Relaxed surfaces of Fe2NiGe4CuSr8O24 (P4mm)

Miller indices refer to the conventional cell with roughly a = 5.4 Å, c = 15.2 Å. A slab's termination, or an adsorbate's site, needn't be the most stable one. Unless it was free, the lattice is the bulk crystal's, which may come from another functional.

A (001) slab (2 Cu, 4 Fe, 8 Ge, 2 Ni, 48 O and 16 Sr atoms, net moment 1.6 μB), relaxed in r2SCAN with the first 50 atoms held:
80
Lattice="5.3851 0 0 0 5.3851 0 0 0 44.021" pbc="T T F"
O 0 0 13.407
Sr 2.693 0 13.416
Sr 0 2.693 13.416
O 2.693 2.693 13.422
Ge 0 0 15.308
O 1.341 1.341 15.309
O 4.044 1.341 15.309
Ge 2.693 2.693 15.321
O 1.341 4.044 15.309
O 4.044 4.044 15.309
O 0 0 17.227
O 2.693 2.693 17.18
Sr 2.693 0 17.261
Sr 0 2.693 17.261
O 1.303 1.303 19.145
O 4.082 1.303 19.145
Cu 2.693 2.693 19.117
O 1.303 4.082 19.145
O 4.082 4.082 19.145
Fe 0 0 19.151
O 0 0 21.017
Sr 2.693 0 21.044
Sr 0 2.693 21.044
O 2.693 2.693 21.098
Ni 0 0 22.946
O 1.362 1.362 22.938
O 4.023 1.362 22.938
Fe 2.693 2.693 22.923
O 1.362 4.023 22.938
O 4.023 4.023 22.938
O 0 0 24.848
Sr 2.693 0 24.797
Sr 0 2.693 24.797
O 2.693 2.693 24.848
Ge 0 0 26.737
O 1.347 1.347 26.744
O 4.038 1.347 26.744
Ge 2.693 2.693 26.738
O 1.347 4.038 26.744
O 4.038 4.038 26.744
O 0 0 28.63
Sr 2.693 0 28.639
Sr 0 2.693 28.639
O 2.693 2.693 28.645
Ge 0 0 30.531
O 1.341 1.341 30.532
O 4.044 1.341 30.532
Ge 2.693 2.693 30.544
O 1.341 4.044 30.532
O 4.044 4.044 30.532
O 1.395 1.395 7.606
O 3.99 1.395 7.606
O 1.395 3.99 7.606
O 3.99 3.99 7.606
Ni 0 0 7.661
Fe 2.693 2.693 7.71
Sr 2.693 0 9.541
Sr 0 2.693 9.541
O 0 0 9.643
O 2.693 2.693 9.638
Ge 0 0 11.49
O 1.351 1.351 11.522
O 4.034 1.351 11.522
Ge 2.693 2.693 11.524
O 1.351 4.034 11.522
O 4.034 4.034 11.522
O 0 0 32.435
O 2.693 2.693 32.413
Sr 2.693 0 32.452
Sr 0 2.693 32.452
Fe 0 0 34.396
O 1.306 1.306 34.371
O 4.079 1.306 34.371
Cu 2.693 2.693 34.388
O 1.306 4.079 34.371
O 4.079 4.079 34.371
Sr 2.693 0 36.061
Sr 0 2.693 36.061
O 0 0 36.256
O 2.693 2.693 36.313

A (001) slab (2 Cu, 4 Fe, 8 Ge, 2 Ni, 48 O and 16 Sr atoms, net moment 1.2 μB), relaxed in r2SCAN with the first 50 atoms held:
80
Lattice="5.3851 0 0 0 5.3851 0 0 0 43.9901" pbc="T T F"
O 0 0 13.431
Sr 2.693 0 13.38
Sr 0 2.693 13.38
O 2.693 2.693 13.432
Ge 0 0 15.321
O 1.347 1.347 15.327
O 4.038 1.347 15.327
Ge 2.693 2.693 15.322
O 1.347 4.038 15.327
O 4.038 4.038 15.327
O 0 0 17.214
Sr 2.693 0 17.222
Sr 0 2.693 17.222
O 2.693 2.693 17.228
Ge 0 0 19.114
O 1.341 1.341 19.115
O 4.044 1.341 19.115
Ge 2.693 2.693 19.127
O 1.341 4.044 19.115
O 4.044 4.044 19.115
O 0 0 21.033
O 2.693 2.693 20.986
Sr 2.693 0 21.067
Sr 0 2.693 21.067
Cu 2.693 2.693 22.923
Fe 0 0 22.957
O 1.303 1.303 22.951
O 4.082 1.303 22.951
O 1.303 4.082 22.951
O 4.082 4.082 22.951
O 0 0 24.823
Sr 2.693 0 24.85
Sr 0 2.693 24.85
O 2.693 2.693 24.904
O 1.362 1.362 26.745
O 4.023 1.362 26.745
Fe 2.693 2.693 26.729
O 1.362 4.023 26.745
O 4.023 4.023 26.745
Ni 0 0 26.752
Sr 2.693 0 28.603
Sr 0 2.693 28.603
O 0 0 28.654
O 2.693 2.693 28.655
Ge 0 0 30.544
Ge 2.693 2.693 30.545
O 1.347 1.347 30.55
O 4.038 1.347 30.55
O 1.347 4.038 30.55
O 4.038 4.038 30.55
Cu 2.693 2.693 7.485
O 1.284 1.284 7.565
O 4.101 1.284 7.565
O 1.284 4.101 7.565
O 4.101 4.101 7.565
Fe 0 0 7.698
O 0 0 9.544
Sr 2.693 0 9.53
Sr 0 2.693 9.53
O 2.693 2.693 9.67
Fe 2.693 2.693 11.439
Ni 0 0 11.487
O 1.37 1.37 11.482
O 4.016 1.37 11.482
O 1.37 4.016 11.482
O 4.016 4.016 11.482
O 0 0 32.446
Sr 2.693 0 32.417
Sr 0 2.693 32.417
O 2.693 2.693 32.448
O 1.346 1.346 34.337
O 4.039 1.346 34.337
O 1.346 4.039 34.337
O 4.039 4.039 34.337
Ge 0 0 34.374
Ge 2.693 2.693 34.375
Sr 2.693 0 36.1
Sr 0 2.693 36.1
O 0 0 36.245
O 2.693 2.693 36.246
